Relaxed structures: R-3c LaAlO3(0001) on Pnma Sr2Ge(100)

2 cells of LaAlO3(0001) on 1 of Sr2Ge(100), with [2-1-10] along [010]; the film is strained by +3.3% and −3.9% in the plane and +0.4% along its normal. The learned potential PET-MAD placed the film on the substrate, for up to three pairs of terminations. DFT then relaxed up to 6 Å on each side of the interface, with the rest of the substrate held and the rest of the film rigid, and the same atoms of each slab alone.

The interface (18 Al, 12 Ge, 18 La, 54 O and 24 Sr atoms), relaxed in r2SCAN+rVV10:
126
Lattice="5.1402 0 0 0 9.5694 0 0 0 60.48" pbc="T T F"
Sr 1.286 7.729 7.791
Sr 1.284 3.782 8.274
Ge 3.856 5.863 9.022
Ge 1.287 0.982 9.495
Sr 3.858 8.996 10.146
Sr 3.861 3.115 11.122
Sr 1.289 6.472 11.484
Sr 1.285 0.746 12.649
Ge 1.285 3.81 13.408
Ge 3.855 8.595 13.35
Sr 3.855 5.537 14.174
Sr 3.855 1.677 15.256
Sr 1.285 7.893 15.557
Sr 1.285 4.032 16.639
Ge 3.855 5.759 17.405
Ge 1.285 0.974 17.463
Sr 3.855 8.817 18.229
Sr 3.855 3.108 19.311
Sr 1.285 6.461 19.612
Sr 1.285 0.753 20.694
Ge 1.285 3.81 21.518
Ge 3.855 8.595 21.461
Sr 3.855 5.537 22.284
Sr 3.855 1.677 23.366
Sr 1.285 7.893 23.668
Sr 1.285 4.032 24.749
Ge 3.855 5.759 25.516
Ge 1.285 0.974 25.573
Sr 3.853 8.812 26.208
Sr 3.832 3.135 27.525
Sr 1.214 6.488 27.789
Sr 1.33 0.632 28.811
Ge 3.906 8.427 29.244
Ge 1.165 3.784 29.647
Sr 3.662 5.699 30.669
Sr 4.076 0.695 31.606
O 1.526 0.816 32.476
La 1.527 3.286 32.562
O 4.143 3.063 33.046
O 2.757 5.435 32.979
Al 4.048 4.751 34.007
Al 1.627 0.249 34.097
O 0.525 4.336 34.775
La 1.659 6.534 34.834
O 3.094 9.133 34.753
O 1.517 1.787 35.043
O 4.183 6.469 35.014
O 0.51 8.811 34.982
La 4.143 1.868 35.142
O 3.07 4.037 35.302
Al 4.198 8.156 35.929
Al 1.575 3.446 36.11
O 2.754 7.559 37.022
O 4.244 0.276 37.142
O 0.13 2.838 37.095
La 1.599 0.205 37.236
O 1.617 5.074 37.166
La 4.176 5.141 37.209
O 2.678 2.486 37.306
O 0.175 7.386 37.259
Al 1.58 6.672 38.234
Al 4.142 1.898 38.284
O 0.417 1.247 39.322
O 2.987 6.032 39.322
O 2.984 0.979 39.403
La 1.579 3.505 39.364
O 4.07 3.502 39.364
O 0.414 5.763 39.403
O 1.5 8.287 39.364
La 4.149 8.29 39.364
Al 1.597 0.316 40.456
Al 4.168 5.101 40.456
O 1.698 1.914 41.549
La 4.183 1.913 41.548
O 2.78 4.438 41.509
La 1.613 6.698 41.548
O 4.268 6.699 41.549
O 0.21 9.222 41.509
O 0.208 4.167 41.587
O 2.778 8.952 41.587
Al 1.597 3.507 42.642
Al 4.167 8.291 42.642
La 1.579 0.316 43.734
O 4.07 0.312 43.735
O 2.987 2.842 43.692
O 1.5 5.097 43.735
La 4.149 5.1 43.734
O 0.417 7.627 43.692
O 0.414 2.574 43.774
O 2.984 7.358 43.774
Al 4.168 1.911 44.827
Al 1.597 6.696 44.827
O 2.78 1.248 45.88
La 1.613 3.508 45.919
O 4.268 3.509 45.919
O 0.21 6.032 45.88
O 1.698 8.294 45.919
La 4.183 8.292 45.919
O 0.208 0.977 45.957
O 2.778 5.762 45.957
Al 1.618 0.333 47.005
Al 4.171 5.125 47.032
La 4.151 2.02 48.044
O 3.089 9.329 47.982
O 1.49 1.942 48.125
O 0.41 4.415 48.06
La 1.579 6.66 48.076
O 4.115 6.735 48.067
O 2.969 4.245 48.197
O 0.508 8.962 48.179
Al 4.204 8.333 49.133
Al 1.576 3.602 49.332
O 2.716 7.786 49.994
La 1.63 0.355 50.195
O 4.292 0.354 50.271
O 0.183 2.919 50.348
O 1.615 5.282 50.299
O 2.763 2.616 50.36
La 4.144 5.214 50.372
O 0.14 7.392 50.393
Al 4.144 1.944 51.194
Al 1.776 6.939 51.261
O 3.24 6.336 52.167
O 1.484 8.451 52.279
La 4.219 8.541 52.473
O 4.088 1.214 52.725

The strained slab of R-3c LaAlO3(0001) alone (18 Al, 18 La and 54 O atoms), relaxed in r2SCAN+rVV10:
90
Lattice="5.1402 0 0 0 9.5694 0 0 0 33.6" pbc="T T F"
O 1.686 1.05 6.715
La 1.502 3.287 6.891
O 4.238 3.333 7.155
O 2.502 5.439 7.263
Al 1.595 0.295 8.232
Al 3.957 4.846 8.174
O 0.459 4.401 9.028
O 4.121 6.512 9.127
La 1.583 6.587 9.056
O 0.407 8.883 9.07
O 2.964 9.174 9.069
O 1.44 1.859 9.18
La 4.11 1.869 9.216
O 3.029 4.005 9.447
Al 4.156 8.194 10.101
Al 1.532 3.458 10.292
O 0.082 2.833 11.248
O 2.761 7.545 11.225
O 4.242 0.278 11.303
La 1.578 0.215 11.376
O 1.617 5.057 11.362
La 4.151 5.128 11.357
O 0.183 7.377 11.369
O 2.64 2.466 11.458
Al 4.115 1.891 12.429
Al 1.563 6.669 12.402
O 0.389 1.246 13.479
La 1.551 3.504 13.52
O 4.042 3.501 13.521
O 2.959 6.031 13.479
O 1.472 8.285 13.521
La 4.121 8.289 13.52
O 2.956 0.977 13.56
O 0.386 5.762 13.56
Al 1.569 0.315 14.613
Al 4.139 5.099 14.613
O 1.67 1.913 15.705
La 4.155 1.911 15.705
O 0.18 4.165 15.743
O 2.752 4.436 15.666
La 1.585 6.696 15.705
O 4.24 6.698 15.705
O 2.75 8.95 15.743
O 0.182 9.221 15.666
Al 1.569 3.505 16.799
Al 4.139 8.29 16.799
O 2.959 2.841 17.849
O 0.389 7.626 17.849
La 1.551 0.314 17.891
O 4.042 0.311 17.892
O 0.386 2.572 17.93
O 1.472 5.095 17.892
La 4.121 5.099 17.891
O 2.956 7.357 17.93
Al 4.139 1.909 18.984
Al 1.569 6.694 18.984
O 2.752 1.246 20.037
O 0.182 6.031 20.037
O 0.18 0.976 20.114
La 1.585 3.506 20.076
O 4.24 3.508 20.076
O 2.75 5.76 20.114
O 1.67 8.292 20.076
La 4.155 8.291 20.076
Al 1.59 0.332 21.162
Al 4.143 5.124 21.189
O 3.061 9.327 22.139
La 4.123 2.019 22.2
O 0.382 4.414 22.217
La 1.551 6.659 22.233
O 4.087 6.733 22.224
O 1.462 1.941 22.282
O 0.48 8.96 22.336
O 2.941 4.244 22.353
Al 4.176 8.331 23.29
Al 1.548 3.601 23.489
O 2.688 7.785 24.151
La 1.602 0.353 24.352
O 4.264 0.353 24.427
O 2.735 2.615 24.517
O 0.155 2.918 24.505
La 4.117 5.213 24.529
O 1.587 5.281 24.455
O 0.112 7.391 24.549
Al 4.116 1.943 25.351
Al 1.748 6.938 25.418
O 3.212 6.335 26.323
O 1.456 8.45 26.436
La 4.191 8.539 26.629
O 4.06 1.213 26.881
